Relaxed surfaces of NaO2 (Pnma)

Miller indices refer to the conventional cell with roughly a = 10.9 Å, b = 3.4 Å, c = 4.4 Å. A slab's termination, or an adsorbate's site, needn't be the most stable one. Unless it was free, the lattice is the bulk crystal's, which may come from another functional.

A (011) slab (24 Na and 48 O atoms), relaxed in r2SCAN:
72
Lattice="5.466 0 0 0 11.1378 0 0 0 28.736" pbc="T T F"
O 4.591 1.884 7.461
O 1.858 3.685 7.461
Na 1.377 1.391 7.719
Na 4.11 4.178 7.719
O 4.323 6.525 7.712
O 1.59 10.182 7.712
O 3.731 0.972 7.908
O 0.998 4.597 7.908
Na 1.151 6.961 7.999
Na 3.884 9.746 7.999
O 3.448 7.433 8.143
O 0.715 9.274 8.143
O 1.181 1.864 10.035
O 3.914 3.704 10.035
Na 3.491 1.398 10.312
Na 0.758 4.171 10.312
O 0.899 6.528 10.326
O 3.632 10.179 10.326
Na 3.264 6.969 10.523
Na 0.531 9.738 10.523
O 0.383 0.956 10.594
O 3.116 4.613 10.594
O 0.093 7.449 10.853
O 2.826 9.258 10.853
O 3.161 1.868 12.627
O 0.428 3.701 12.627
Na 0.007 1.395 12.946
Na 2.74 4.173 12.946
O 2.874 6.54 12.881
O 0.141 10.167 12.881
O 2.374 0.968 13.213
O 5.107 4.601 13.213
Na 5.24 6.965 13.159
Na 2.507 9.742 13.159
O 2.086 7.438 13.468
O 4.819 9.269 13.468
O 5.161 1.867 15.255
O 2.428 3.702 15.255
O 4.874 6.536 15.513
O 2.141 10.171 15.513
Na 2.008 1.399 15.565
Na 4.741 4.17 15.565
O 4.374 0.971 15.845
O 1.641 4.598 15.845
Na 1.776 6.963 15.777
Na 4.509 9.743 15.777
O 4.087 7.438 16.096
O 1.354 9.269 16.096
O 1.685 1.88 17.871
O 4.418 3.689 17.871
O 1.396 6.526 18.129
O 4.129 10.18 18.129
Na 3.981 1.399 18.205
Na 1.248 4.17 18.205
O 0.881 0.959 18.399
O 3.614 4.61 18.399
Na 3.757 6.966 18.41
Na 1.024 9.741 18.41
O 0.6 7.435 18.691
O 3.333 9.272 18.691
O 3.794 1.866 20.581
O 1.061 3.703 20.581
Na 0.625 1.388 20.727
Na 3.358 4.181 20.727
O 3.514 6.544 20.818
O 0.781 10.163 20.818
O 2.921 0.954 21.006
O 0.188 4.615 21.006
Na 0.402 6.963 21.007
Na 3.135 9.744 21.007
O 2.653 7.452 21.272
O 5.386 9.254 21.272
